Relaxed structures: P63/mcm Ti5Si3(0001) on Fm-3m Cu(100)

2 cells of Ti5Si3(0001) on 15 of Cu(100), with [11-20] along [011]; the film is strained by +1.8% and −2.1% in the plane and +0.1% along its normal. The learned potential PET-MAD placed the film on the substrate, for up to three pairs of terminations. DFT then relaxed up to 6 Å on each side of the interface, with the rest of the substrate held and the rest of the film rigid, and the same atoms of each slab alone.

The interface (105 Cu, 30 Si and 50 Ti atoms), relaxed in r2SCAN+rVV10:
185
Lattice="7.5718 0 0 0 12.6197 0 0 0 38.4" pbc="T T F"
Cu 0 2.523 7.509
Cu 2.524 2.523 7.509
Cu 5.048 2.523 7.509
Cu 0 5.047 7.509
Cu 2.524 5.047 7.509
Cu 5.048 5.047 7.509
Cu 0 7.571 7.509
Cu 2.524 7.571 7.509
Cu 5.048 7.571 7.509
Cu 0 10.095 7.509
Cu 2.524 10.095 7.509
Cu 5.048 10.095 7.509
Cu 0 12.618 7.509
Cu 2.524 12.618 7.509
Cu 5.048 12.618 7.509
Cu 1.261 1.261 9.227
Cu 3.785 1.261 9.227
Cu 6.309 1.261 9.227
Cu 1.261 3.784 9.227
Cu 3.785 3.784 9.227
Cu 6.309 3.784 9.227
Cu 1.261 6.308 9.227
Cu 3.785 6.308 9.227
Cu 6.309 6.308 9.227
Cu 1.261 8.832 9.227
Cu 3.785 8.832 9.227
Cu 6.309 8.832 9.227
Cu 1.261 11.356 9.227
Cu 3.785 11.356 9.227
Cu 6.309 11.356 9.227
Cu 0.001 0.001 11.005
Cu 2.525 0.001 11.005
Cu 5.048 0.001 11.005
Cu 0.001 2.525 11.005
Cu 2.525 2.525 11.005
Cu 5.048 2.525 11.005
Cu 0.001 5.049 11.005
Cu 2.525 5.049 11.005
Cu 5.048 5.049 11.005
Cu 0.001 7.573 11.005
Cu 2.525 7.573 11.005
Cu 5.048 7.573 11.005
Cu 0.001 10.097 11.005
Cu 2.525 10.097 11.005
Cu 5.048 10.097 11.005
Cu 1.262 1.262 12.758
Cu 3.786 1.262 12.758
Cu 6.31 1.262 12.758
Cu 1.262 3.786 12.758
Cu 3.786 3.786 12.758
Cu 6.31 3.786 12.758
Cu 1.262 6.31 12.758
Cu 3.786 6.31 12.758
Cu 6.31 6.31 12.758
Cu 1.262 8.834 12.758
Cu 3.786 8.834 12.758
Cu 6.31 8.834 12.758
Cu 1.262 11.358 12.758
Cu 3.786 11.358 12.758
Cu 6.31 11.358 12.758
Cu 7.507 2.551 14.431
Cu 4.995 2.56 14.488
Cu 0.001 7.562 14.464
Cu 2.557 7.574 14.487
Cu 5.068 7.561 14.487
Cu 2.56 10.082 14.505
Cu 5.075 10.077 14.539
Cu 7.536 10.082 14.499
Cu 2.427 2.566 14.593
Cu 0.037 5.075 14.592
Cu 2.528 5.082 14.588
Cu 5.098 5.081 14.563
Cu 5.052 12.547 14.559
Cu 2.529 12.594 14.591
Cu 0.058 12.604 14.711
Cu 6.129 1.271 16.215
Cu 3.785 1.385 16.248
Cu 6.363 3.737 16.294
Cu 3.826 3.858 16.3
Cu 1.322 6.584 16.344
Cu 3.89 6.368 16.36
Cu 6.354 6.475 16.412
Cu 1.255 10.754 16.396
Cu 3.881 11.205 16.402
Cu 0.791 1.964 16.499
Cu 0.045 8.703 16.547
Cu 2.628 8.744 16.599
Cu 5.037 8.725 16.561
Cu 6.341 11.156 16.56
Cu 1.263 4.261 16.677
Cu 1.98 0.171 17.038
Cu 2.59 2.681 18.084
Cu 6.66 0.506 18.3
Cu 5.212 2.709 18.323
Cu 6.603 4.963 18.294
Cu 2.73 6.906 18.352
Cu 6.368 9.156 18.447
Cu 4.05 0.672 18.549
Cu 4.047 4.774 18.509
Cu 0.209 7.072 18.497
Cu 2.749 11.153 18.494
Cu 0.022 2.781 18.612
Cu 0.279 11.093 18.61
Cu 3.864 9.073 18.674
Cu 1.434 9.057 18.766
Ti 1.49 4.839 19.314
Ti 5.252 6.968 19.278
Ti 1.485 0.691 19.433
Ti 5.271 11.202 19.372
Ti 3.378 2.771 20.669
Si 3.727 0.207 20.826
Ti 6.144 1.276 20.782
Si 0.723 2.783 20.832
Ti 6.142 4.269 20.793
Si 3.728 5.333 20.756
Si 7.51 6.517 20.754
Ti 2.375 7.582 20.843
Ti 7.185 9.083 20.841
Si 7.506 11.648 20.85
Si 4.548 9.08 20.855
Ti 2.358 10.565 20.922
Ti 1.494 0.659 22.045
Ti 1.494 4.909 22.002
Ti 5.282 6.943 22.011
Ti 5.268 11.209 22.05
Si 6.78 0.29 23.295
Ti 4.373 1.246 23.311
Si 2.322 2.787 23.262
Ti 7.233 2.779 23.326
Ti 4.373 4.317 23.289
Si 6.784 5.263 23.29
Si 3 6.592 23.304
Ti 0.581 7.545 23.298
Ti 3.435 9.085 23.338
Si 6.092 9.077 23.299
Ti 0.577 10.626 23.337
Si 2.999 11.586 23.337
Ti 1.49 0.674 24.59
Ti 1.492 4.892 24.581
Ti 5.281 6.965 24.588
Ti 5.285 11.204 24.598
Si 3.779 0.296 25.859
Ti 6.193 1.239 25.86
Si 0.662 2.779 25.86
Ti 3.327 2.779 25.86
Ti 6.197 4.321 25.861
Si 3.778 5.262 25.861
Si 7.565 6.606 25.859
Ti 2.407 7.549 25.86
Si 4.447 9.089 25.86
Ti 7.113 9.089 25.86
Ti 2.411 10.631 25.861
Si 7.564 11.572 25.861
Ti 1.495 0.662 27.14
Ti 1.495 4.896 27.14
Ti 5.281 6.972 27.14
Ti 5.281 11.205 27.14
Si 6.793 0.278 28.414
Ti 4.388 1.24 28.369
Si 2.328 2.78 28.407
Ti 7.236 2.779 28.384
Ti 4.388 4.317 28.371
Si 6.794 5.281 28.416
Si 3.007 6.588 28.414
Ti 0.602 7.55 28.369
Ti 3.45 9.089 28.384
Si 6.114 9.09 28.407
Ti 0.602 10.627 28.371
Si 3.008 11.591 28.416
Ti 1.492 0.688 29.829
Ti 1.495 4.872 29.83
Ti 5.278 6.998 29.829
Ti 5.281 11.182 29.83
Ti 6.171 1.268 30.777
Ti 3.366 2.782 30.828
Ti 6.172 4.297 30.781
Ti 2.385 7.577 30.777
Ti 7.152 9.092 30.828
Ti 2.386 10.607 30.781
Si 3.792 0.311 30.864
Si 3.793 5.251 30.867
Si 0.006 6.621 30.864
Si 0.007 11.561 30.867
Si 0.616 2.781 30.955
Si 4.402 9.091 30.955

The strained slab of P63/mcm Ti5Si3(0001) alone (30 Si and 50 Ti atoms), relaxed in r2SCAN+rVV10:
80
Lattice="7.5718 0 0 0 12.6197 0 0 0 25.6" pbc="T T F"
Ti 1.497 0.675 7.049
Ti 1.497 4.895 7.049
Ti 5.282 6.985 7.049
Ti 5.283 11.205 7.049
Si 3.761 0.296 8.208
Si 0.618 2.785 8.191
Si 3.761 5.274 8.209
Si 7.547 6.606 8.208
Si 4.404 9.095 8.191
Si 7.548 11.584 8.209
Ti 6.185 1.213 8.506
Ti 3.237 2.785 8.464
Ti 6.185 4.357 8.507
Ti 2.399 7.523 8.506
Ti 7.023 9.095 8.464
Ti 2.399 10.667 8.507
Ti 1.481 0.669 9.552
Ti 1.481 4.901 9.552
Ti 5.267 6.979 9.552
Ti 5.267 11.211 9.552
Si 6.772 0.302 10.907
Ti 4.355 1.235 10.858
Si 2.325 2.785 10.912
Ti 7.25 2.785 10.855
Ti 4.355 4.335 10.859
Si 6.772 5.268 10.908
Si 2.986 6.612 10.907
Ti 0.569 7.545 10.858
Ti 3.465 9.095 10.855
Si 6.111 9.095 10.912
Ti 0.569 10.645 10.859
Si 2.986 11.578 10.908
Ti 1.481 0.667 12.147
Ti 1.482 4.903 12.147
Ti 5.267 6.977 12.147
Ti 5.268 11.213 12.147
Si 3.769 0.302 13.433
Ti 6.183 1.245 13.434
Si 0.652 2.785 13.434
Ti 3.317 2.785 13.434
Ti 6.187 4.327 13.435
Si 3.768 5.268 13.436
Si 7.555 6.612 13.433
Ti 2.398 7.555 13.434
Si 4.438 9.095 13.434
Ti 7.103 9.095 13.434
Ti 2.401 10.637 13.435
Si 7.554 11.578 13.436
Ti 1.485 0.668 14.714
Ti 1.485 4.902 14.715
Ti 5.271 6.978 14.714
Ti 5.271 11.211 14.715
Ti 4.378 1.246 15.943
Ti 4.378 4.323 15.945
Ti 0.592 7.556 15.943
Ti 0.592 10.633 15.945
Si 6.783 0.284 15.988
Si 2.318 2.786 15.982
Ti 7.226 2.785 15.958
Si 6.784 5.287 15.99
Si 2.997 6.594 15.988
Ti 3.441 9.095 15.958
Si 6.104 9.096 15.982
Si 2.998 11.597 15.99
Ti 1.482 0.694 17.403
Ti 1.485 4.878 17.404
Ti 5.268 7.004 17.403
Ti 5.271 11.188 17.404
Si 3.783 0.317 18.438
Ti 6.162 1.274 18.352
Ti 3.356 2.788 18.402
Ti 6.162 4.303 18.355
Si 3.784 5.257 18.441
Si 7.568 6.627 18.438
Ti 2.376 7.583 18.352
Ti 7.142 9.098 18.402
Ti 2.377 10.613 18.355
Si 7.569 11.567 18.441
Si 0.607 2.787 18.529
Si 4.393 9.097 18.529

The interface (105 Cu, 30 Si and 50 Ti atoms), relaxed in r2SCAN+rVV10:
185
Lattice="7.5718 0 0 0 12.6197 0 0 0 38.4" pbc="T T F"
Cu 0 2.523 7.086
Cu 2.524 2.523 7.086
Cu 5.048 2.523 7.086
Cu 0 5.047 7.086
Cu 2.524 5.047 7.086
Cu 5.048 5.047 7.086
Cu 0 7.571 7.086
Cu 2.524 7.571 7.086
Cu 5.048 7.571 7.086
Cu 0 10.095 7.086
Cu 2.524 10.095 7.086
Cu 5.048 10.095 7.086
Cu 0 12.618 7.086
Cu 2.524 12.618 7.086
Cu 5.048 12.618 7.086
Cu 1.261 1.261 8.804
Cu 3.785 1.261 8.804
Cu 6.309 1.261 8.804
Cu 1.261 3.784 8.804
Cu 3.785 3.784 8.804
Cu 6.309 3.784 8.804
Cu 1.261 6.308 8.804
Cu 3.785 6.308 8.804
Cu 6.309 6.308 8.804
Cu 1.261 8.832 8.804
Cu 3.785 8.832 8.804
Cu 6.309 8.832 8.804
Cu 1.261 11.356 8.804
Cu 3.785 11.356 8.804
Cu 6.309 11.356 8.804
Cu 0.001 0.001 10.582
Cu 2.525 0.001 10.582
Cu 5.048 0.001 10.582
Cu 0.001 2.525 10.582
Cu 2.525 2.525 10.582
Cu 5.048 2.525 10.582
Cu 0.001 5.049 10.582
Cu 2.525 5.049 10.582
Cu 5.048 5.049 10.582
Cu 0.001 7.573 10.582
Cu 2.525 7.573 10.582
Cu 5.048 7.573 10.582
Cu 0.001 10.097 10.582
Cu 2.525 10.097 10.582
Cu 5.048 10.097 10.582
Cu 1.262 1.262 12.335
Cu 3.786 1.262 12.335
Cu 6.31 1.262 12.335
Cu 1.262 3.786 12.335
Cu 3.786 3.786 12.335
Cu 6.31 3.786 12.335
Cu 1.262 6.31 12.335
Cu 3.786 6.31 12.335
Cu 6.31 6.31 12.335
Cu 1.262 8.834 12.335
Cu 3.786 8.834 12.335
Cu 6.31 8.834 12.335
Cu 1.262 11.358 12.335
Cu 3.786 11.358 12.335
Cu 6.31 11.358 12.335
Cu 2.517 0.02 14.125
Cu 0.064 2.498 14.078
Cu 2.548 2.547 14.123
Cu 5.079 2.505 14.066
Cu 0.023 5.033 14.097
Cu 2.527 5.042 14.121
Cu 5.076 5.032 14.071
Cu 2.459 7.581 14.097
Cu 5.045 7.576 14.088
Cu 2.441 10.136 14.122
Cu 5.02 10.111 14.122
Cu 0.03 12.582 14.086
Cu 5.056 12.609 14.091
Cu 7.555 7.581 14.152
Cu 7.521 10.076 14.166
Cu 3.649 8.864 15.747
Cu 6.451 1.192 15.796
Cu 3.857 1.315 15.825
Cu 6.369 3.641 15.804
Cu 3.826 6.323 15.779
Cu 1.321 1.295 15.95
Cu 1.258 3.836 15.939
Cu 3.923 3.816 15.878
Cu 6.319 6.213 15.853
Cu 1.249 6.269 15.91
Cu 1.173 11.413 15.943
Cu 3.778 11.436 15.918
Cu 6.218 11.376 15.937
Cu 6.172 8.744 15.951
Cu 1.134 8.88 16.063
Cu 2.583 7.459 17.506
Cu 2.614 2.768 17.6
Cu 7.449 7.36 17.72
Cu 7.134 10.085 17.736
Cu 2.51 10.449 17.662
Cu 2.659 0.325 17.783
Cu 5.287 1.261 17.757
Cu 0.068 2.475 17.791
Cu 6.235 4.788 17.814
Cu 4.641 9.213 17.814
Cu 3.564 5.144 17.879
Cu 5.082 6.956 17.91
Cu 0.06 12.572 17.881
Ti 1.1 5.057 18.497
Ti 4.927 11.536 18.495
Cu 4.696 3.222 18.863
Cu 1.273 8.939 18.892
Si 3.964 0.964 19.814
Si 7.017 3.479 19.859
Si 3.404 9.729 19.869
Si 7.118 11.072 19.927
Ti 5.831 8.78 20.049
Ti 6.614 0.955 20.099
Ti 1.821 2.426 20.081
Si 3.259 4.651 20.145
Si 0.3 7.163 20.069
Ti 3.014 7.16 20.053
Ti 1.987 11.959 20.084
Ti 5.69 5.742 20.182
Ti 0.997 5.051 21.227
Ti 4.832 11.468 21.194
Ti 4.851 2.99 21.304
Ti 1.08 9.381 21.254
Ti 3.034 0.915 22.473
Ti 0.117 2.467 22.518
Si 2.538 3.392 22.52
Si 1.868 7.213 22.495
Ti 6.795 7.232 22.538
Ti 3.925 8.773 22.472
Si 6.339 9.726 22.518
Ti 0.153 11.992 22.507
Si 5.681 0.903 22.59
Si 6.322 4.741 22.588
Ti 3.911 5.664 22.558
Si 2.566 11.059 22.562
Ti 4.822 3.023 23.838
Ti 1.053 5.102 23.815
Ti 1.049 9.333 23.818
Ti 4.836 11.408 23.805
Si 4 0.908 25.095
Ti 6.665 0.908 25.095
Ti 1.963 2.45 25.096
Si 7.116 3.391 25.096
Si 3.331 4.735 25.094
Ti 5.745 5.678 25.094
Si 0.214 7.218 25.095
Ti 2.879 7.218 25.095
Ti 5.749 8.76 25.096
Si 3.33 9.701 25.096
Si 7.117 11.045 25.094
Ti 1.959 11.988 25.094
Ti 4.832 3.025 26.368
Ti 1.046 5.101 26.371
Ti 1.046 9.335 26.368
Ti 4.832 11.411 26.371
Si 5.665 0.929 27.621
Ti 0.144 2.454 27.634
Si 2.568 3.385 27.617
Si 6.321 4.717 27.625
Si 1.879 7.239 27.621
Ti 3.93 8.764 27.634
Si 6.354 9.694 27.617
Si 2.535 11.027 27.625
Ti 3.01 0.9 27.651
Ti 3.917 5.669 27.652
Ti 6.795 7.21 27.651
Ti 0.131 11.979 27.652
Ti 1.049 5.109 28.911
Ti 4.835 11.419 28.911
Ti 4.825 3.01 29.062
Ti 1.039 9.32 29.062
Ti 6.696 0.891 30.033
Ti 1.926 2.431 29.987
Ti 5.743 5.697 30
Ti 2.91 7.201 30.033
Ti 5.712 8.741 29.987
Ti 1.957 12.007 30
Si 7.125 3.412 30.2
Si 3.3 4.719 30.233
Si 3.339 9.722 30.2
Si 7.086 11.029 30.233
Si 4.003 0.887 30.284
Si 0.217 7.197 30.284
Ti 1.053 5.077 31.396
Ti 4.839 11.387 31.396

The strained slab of P63/mcm Ti5Si3(0001) alone (30 Si and 50 Ti atoms), relaxed in r2SCAN+rVV10:
80
Lattice="7.5718 0 0 0 12.6197 0 0 0 25.92" pbc="T T F"
Ti 1.052 5.078 6.632
Ti 4.838 11.388 6.632
Si 3.969 0.886 7.723
Si 0.183 7.196 7.723
Si 7.13 3.36 7.801
Si 3.331 4.734 7.765
Si 3.345 9.67 7.801
Si 7.117 11.043 7.765
Ti 6.6 0.881 8.001
Ti 5.756 5.651 8.048
Ti 2.815 7.191 8.001
Ti 1.97 11.961 8.048
Ti 1.95 2.457 8.065
Ti 5.736 8.767 8.065
Ti 4.823 3.009 8.961
Ti 1.037 9.319 8.961
Ti 1.055 5.088 9.114
Ti 4.841 11.398 9.114
Ti 3.029 0.889 10.37
Si 5.664 0.915 10.424
Ti 0.143 2.442 10.397
Si 2.569 3.377 10.441
Si 6.324 4.697 10.415
Ti 3.914 5.654 10.383
Si 1.878 7.224 10.424
Ti 6.815 7.199 10.37
Ti 3.929 8.752 10.397
Si 6.355 9.687 10.441
Si 2.538 11.007 10.415
Ti 0.128 11.963 10.383
Ti 4.832 3.014 11.681
Ti 1.042 5.089 11.669
Ti 1.046 9.324 11.681
Ti 4.828 11.399 11.669
Si 3.998 0.896 12.961
Ti 6.664 0.895 12.961
Ti 1.961 2.437 12.962
Si 7.114 3.379 12.963
Si 3.329 4.723 12.96
Ti 5.744 5.665 12.961
Si 0.212 7.205 12.961
Ti 2.878 7.205 12.961
Ti 5.747 8.747 12.962
Si 3.328 9.688 12.963
Si 7.115 11.032 12.96
Ti 1.958 11.975 12.961
Ti 4.83 3.013 14.234
Ti 1.045 5.089 14.238
Ti 1.044 9.322 14.234
Ti 4.831 11.399 14.238
Ti 3.008 0.887 15.517
Si 5.664 0.916 15.487
Ti 0.142 2.441 15.5
Si 2.566 3.372 15.483
Si 6.319 4.705 15.491
Ti 3.915 5.656 15.519
Si 1.878 7.226 15.487
Ti 6.794 7.197 15.517
Ti 3.928 8.751 15.5
Si 6.352 9.682 15.483
Si 2.533 11.014 15.491
Ti 0.13 11.966 15.519
Ti 1.048 5.096 16.777
Ti 4.834 11.406 16.777
Ti 4.823 2.998 16.928
Ti 1.037 9.307 16.928
Ti 6.694 0.878 17.899
Ti 1.925 2.418 17.853
Ti 5.741 5.685 17.866
Ti 2.908 7.188 17.899
Ti 5.71 8.728 17.853
Ti 1.955 11.994 17.866
Si 7.124 3.4 18.066
Si 3.298 4.707 18.1
Si 3.338 9.71 18.066
Si 7.084 11.016 18.1
Si 4.001 0.875 18.15
Si 0.215 7.185 18.15
Ti 1.051 5.064 19.262
Ti 4.837 11.374 19.262

The interface (105 Cu, 30 Si and 50 Ti atoms), relaxed in r2SCAN+rVV10:
185
Lattice="7.5718 0 0 0 12.6197 0 0 0 38.4" pbc="T T F"
Cu 0 2.523 7.267
Cu 2.524 2.523 7.267
Cu 5.048 2.523 7.267
Cu 0 5.047 7.267
Cu 2.524 5.047 7.267
Cu 5.048 5.047 7.267
Cu 0 7.571 7.267
Cu 2.524 7.571 7.267
Cu 5.048 7.571 7.267
Cu 0 10.095 7.267
Cu 2.524 10.095 7.267
Cu 5.048 10.095 7.267
Cu 0 12.618 7.267
Cu 2.524 12.618 7.267
Cu 5.048 12.618 7.267
Cu 1.261 1.261 8.985
Cu 3.785 1.261 8.985
Cu 6.309 1.261 8.985
Cu 1.261 3.784 8.985
Cu 3.785 3.784 8.985
Cu 6.309 3.784 8.985
Cu 1.261 6.308 8.985
Cu 3.785 6.308 8.985
Cu 6.309 6.308 8.985
Cu 1.261 8.832 8.985
Cu 3.785 8.832 8.985
Cu 6.309 8.832 8.985
Cu 1.261 11.356 8.985
Cu 3.785 11.356 8.985
Cu 6.309 11.356 8.985
Cu 0.001 0.001 10.763
Cu 2.525 0.001 10.763
Cu 5.048 0.001 10.763
Cu 0.001 2.525 10.763
Cu 2.525 2.525 10.763
Cu 5.048 2.525 10.763
Cu 0.001 5.049 10.763
Cu 2.525 5.049 10.763
Cu 5.048 5.049 10.763
Cu 0.001 7.573 10.763
Cu 2.525 7.573 10.763
Cu 5.048 7.573 10.763
Cu 0.001 10.097 10.763
Cu 2.525 10.097 10.763
Cu 5.048 10.097 10.763
Cu 1.262 1.262 12.517
Cu 3.786 1.262 12.517
Cu 6.31 1.262 12.517
Cu 1.262 3.786 12.517
Cu 3.786 3.786 12.517
Cu 6.31 3.786 12.517
Cu 1.262 6.31 12.517
Cu 3.786 6.31 12.517
Cu 6.31 6.31 12.517
Cu 1.262 8.834 12.517
Cu 3.786 8.834 12.517
Cu 6.31 8.834 12.517
Cu 1.262 11.358 12.517
Cu 3.786 11.358 12.517
Cu 6.31 11.358 12.517
Cu 0.026 0.004 14.267
Cu 2.539 0.002 14.304
Cu 0.067 2.544 14.295
Cu 2.594 2.532 14.301
Cu 5.094 2.516 14.303
Cu 5.058 5.037 14.324
Cu 0.014 5.062 14.271
Cu 2.581 5.055 14.276
Cu 4.992 7.543 14.313
Cu 2.492 7.582 14.258
Cu 7.512 7.595 14.279
Cu 2.47 10.09 14.318
Cu 4.976 10.066 14.304
Cu 7.525 10.108 14.268
Cu 5.039 12.612 14.273
Cu 1.259 6.381 15.943
Cu 6.402 1.239 16.009
Cu 6.427 3.785 16.041
Cu 6.262 11.346 15.982
Cu 3.886 1.203 16.111
Cu 1.365 1.323 16.063
Cu 3.9 3.732 16.14
Cu 1.423 3.894 16.061
Cu 6.285 6.333 16.099
Cu 3.61 8.728 16.076
Cu 6.175 8.83 16.087
Cu 1.059 8.89 16.094
Cu 3.712 11.332 16.103
Cu 1.214 11.394 16.081
Cu 3.731 6.216 16.175
Cu 0.078 0.181 17.78
Cu 2.704 2.5 17.841
Cu 0.17 2.76 17.811
Cu 0.216 5.285 17.762
Cu 2.268 7.561 17.799
Cu 4.731 9.92 17.776
Cu 5.33 2.272 17.911
Cu 5.267 4.827 17.87
Cu 2.219 10.066 17.919
Cu 5.209 12.351 17.898
Cu 2.655 0.028 18.009
Cu 4.901 7.378 18.019
Cu 7.32 7.779 17.996
Cu 7.188 10.372 18.014
Cu 2.69 5.078 18.324
Si 1.113 11.721 19.622
Si 1.03 6.705 19.699
Si 1.556 3.123 19.763
Si 5.642 9.292 19.764
Si 4.717 0.689 19.903
Si 4.626 5.654 19.932
Ti 3.588 10.952 19.92
Ti 7.151 1.491 19.96
Ti 4.187 3.175 19.95
Ti 6.944 4.472 20.013
Ti 3.36 7.972 20.025
Ti 0.773 9.224 19.998
Ti 6.376 11.513 20.835
Ti 2.425 0.944 20.906
Ti 6.349 7.198 20.918
Ti 2.429 5.13 21.069
Ti 0.664 3.034 22.324
Si 4.006 6.864 22.329
Ti 1.565 7.757 22.336
Ti 4.497 9.379 22.286
Si 7.127 9.357 22.301
Ti 1.624 10.905 22.265
Si 4.041 11.898 22.3
Si 0.212 0.544 22.368
Ti 5.393 1.551 22.366
Si 3.292 3.035 22.393
Ti 5.331 4.586 22.378
Si 0.167 5.514 22.379
Ti 2.488 0.911 23.604
Ti 2.479 5.174 23.632
Ti 6.275 7.259 23.602
Ti 6.285 11.455 23.585
Si 4.772 0.562 24.893
Ti 7.186 1.505 24.894
Si 1.655 3.045 24.894
Ti 4.32 3.045 24.894
Ti 7.19 4.586 24.895
Si 4.771 5.528 24.896
Si 0.986 6.872 24.893
Ti 3.4 7.814 24.894
Ti 0.534 9.355 24.894
Si 5.441 9.355 24.894
Ti 3.404 10.896 24.895
Si 0.985 11.838 24.896
Ti 2.486 0.928 26.173
Ti 2.486 5.162 26.172
Ti 6.272 7.238 26.173
Ti 6.272 11.472 26.172
Si 0.201 0.564 27.405
Ti 5.357 1.496 27.449
Ti 0.655 3.044 27.447
Si 3.318 3.045 27.415
Si 0.202 5.527 27.408
Si 3.987 6.873 27.405
Ti 1.571 7.806 27.449
Ti 4.441 9.354 27.447
Si 7.104 9.354 27.415
Si 3.988 11.837 27.408
Ti 5.356 4.593 27.453
Ti 1.57 10.903 27.453
Ti 2.483 0.928 28.752
Ti 2.487 5.164 28.752
Ti 6.269 7.238 28.752
Ti 6.273 11.474 28.752
Ti 7.177 1.504 29.817
Ti 7.179 4.592 29.819
Ti 3.391 7.814 29.817
Ti 3.393 10.902 29.819
Ti 4.329 3.048 29.852
Ti 0.543 9.358 29.852
Si 4.758 0.548 30.066
Si 1.66 3.047 30.084
Si 4.758 5.549 30.07
Si 0.973 6.858 30.066
Si 5.446 9.357 30.084
Si 0.972 11.859 30.07
Ti 2.495 0.931 31.253
Ti 2.49 5.165 31.253
Ti 6.281 7.241 31.253
Ti 6.276 11.475 31.253

The strained slab of P63/mcm Ti5Si3(0001) alone (30 Si and 50 Ti atoms), relaxed in r2SCAN+rVV10:
80
Lattice="7.5718 0 0 0 12.6197 0 0 0 25.6" pbc="T T F"
Si 1.57 3.05 7.003
Si 5.356 9.359 7.003
Si 4.787 0.601 7.085
Si 4.788 5.498 7.085
Si 1.002 6.91 7.085
Si 1.002 11.808 7.086
Ti 4.254 3.05 7.193
Ti 0.468 9.359 7.193
Ti 7.174 1.479 7.255
Ti 7.173 4.62 7.255
Ti 3.387 7.789 7.255
Ti 3.388 10.93 7.255
Ti 2.481 0.958 8.17
Ti 2.48 5.141 8.17
Ti 6.266 7.268 8.171
Ti 6.266 11.451 8.17
Si 0.204 0.536 9.61
Ti 5.364 1.509 9.632
Ti 0.651 3.049 9.622
Si 3.298 3.049 9.614
Ti 5.364 4.59 9.633
Si 0.204 5.563 9.611
Si 3.99 6.846 9.61
Ti 1.578 7.819 9.632
Ti 4.437 9.359 9.622
Si 7.084 9.359 9.614
Ti 1.578 10.9 9.633
Si 3.99 11.873 9.611
Ti 2.467 0.933 10.885
Ti 2.468 5.165 10.885
Ti 6.253 7.243 10.885
Ti 6.254 11.475 10.885
Si 4.757 0.567 12.171
Ti 7.171 1.509 12.171
Si 1.64 3.05 12.172
Ti 4.305 3.05 12.172
Ti 7.175 4.591 12.173
Si 4.756 5.533 12.173
Si 0.971 6.877 12.171
Ti 3.385 7.819 12.171
Ti 0.519 9.359 12.172
Si 5.426 9.36 12.172
Ti 3.389 10.901 12.173
Si 0.97 11.842 12.173
Ti 2.471 5.166 13.45
Ti 6.257 11.476 13.45
Ti 2.471 0.933 13.45
Ti 6.257 7.243 13.45
Si 0.186 0.568 14.683
Ti 5.342 1.501 14.726
Ti 0.64 3.049 14.725
Si 3.303 3.049 14.692
Ti 5.341 4.598 14.73
Si 0.187 5.532 14.686
Si 3.972 6.878 14.683
Ti 1.556 7.811 14.726
Ti 4.426 9.358 14.725
Si 7.088 9.359 14.692
Ti 1.555 10.908 14.73
Si 3.973 11.841 14.686
Ti 2.468 0.933 16.029
Ti 2.472 5.169 16.03
Ti 6.254 7.242 16.029
Ti 6.258 11.479 16.03
Ti 7.162 1.509 17.095
Ti 4.314 3.053 17.129
Ti 7.164 4.597 17.096
Ti 3.376 7.818 17.095
Ti 0.528 9.363 17.129
Ti 3.378 10.907 17.096
Si 4.743 0.553 17.344
Si 4.743 5.553 17.348
Si 0.957 6.862 17.344
Si 0.957 11.863 17.348
Si 1.645 3.052 17.362
Si 5.431 9.361 17.362
Ti 2.48 0.936 18.531
Ti 2.475 5.17 18.531
Ti 6.266 7.245 18.531
Ti 6.261 11.48 18.531
